Zr2NiSbP (P63/mmc)

This crystal was derived from Zr2NiAsP (P63/mmc; itself a constructed crystal) by replacing As by Sb.

The geometry is from r2SCAN (VASP, 450 eV cutoff) under symmetry constraints. Values from PBEsol (VASP) and the machine-learned potential MACE-MPA-0 follow a separate relaxation.

Computing times, on virtual CPUs of a shared Intel Xeon server
Method | k-points | One run
r2SCAN (VASP) | 9×9×2 | not given
r2SCAN (GPAW) | 9×9×2 | 4.9 min on 8 CPUs
PBEsol (VASP) | 9×9×2 | not given
LAK (VASP) | 9×9×2 | not given
MACE-MPA-0 | n/a | under 1 s on 1 CPU
PBEsol+DMFT (w2dynamics) | 10×10×2 | not given
One run is the wall time to compute the 10-atom cell from scratch, at fixed geometry with those k-points, plus any analysis of its bands, orbitals and charges, which differs between methods. DMFT's k-points and times are for primitive cells, which can have fewer atoms, and one run covers its bands and all the iterations of its loop.

The properties listed below are for a state with no moment on Ni. The formation energy's elemental references include orthorhombic P. The density of states is a broadened average over interpolated bands, and can be 20% or more from the value at the Fermi level itself.

The crystal is hexagonal (P63/mmc). Its primitive cell in extended XYZ format, in Å:
10
Lattice="3.8403 0 0 -1.9202 3.3258 0 0 0 14.4314" pbc="T T T"
P 0 2.217 3.608
P 1.92 1.109 10.824
Ni 0 0 3.608
Ni 0 0 10.824
Sb 0 0 0
Sb 0 0 7.216
Zr 0 2.217 9.095
Zr 1.92 1.109 5.336
Zr 1.92 1.109 1.879
Zr 0 2.217 12.552

At 0 K, MACE-MPA-0 finds no imaginary vibration in a supercell of 40 atoms.

Method | Formation energy (eV/atom) | Volume per atom (Å³) | Bulk modulus (GPa) | Density of states at E_F (states/eV per atom)
r2SCAN | −1.012 | 18.43 | n/a | 0.59
PBEsol | −0.996 | 17.99 | n/a | 0.60
MACE-MPA-0 | −0.930 | 18.41 | 136 | n/a

It has no band gap in r2SCAN, and the states at the Fermi level are mainly Zr d and Ni d. Dynamical mean-field theory (PBEsol+DMFT in w2dynamics; U = 8.5 eV and J = 0.93 eV on Ni d; a static U of 2 eV on P p and 2 eV on Sb p) describes the paramagnet at 600 K. Such results depend on U and J, and some true Mott insulators stay metals. The paramagnet is a Fermi liquid. It has a mass enhancement of 1.0 and no large unscreened d moment.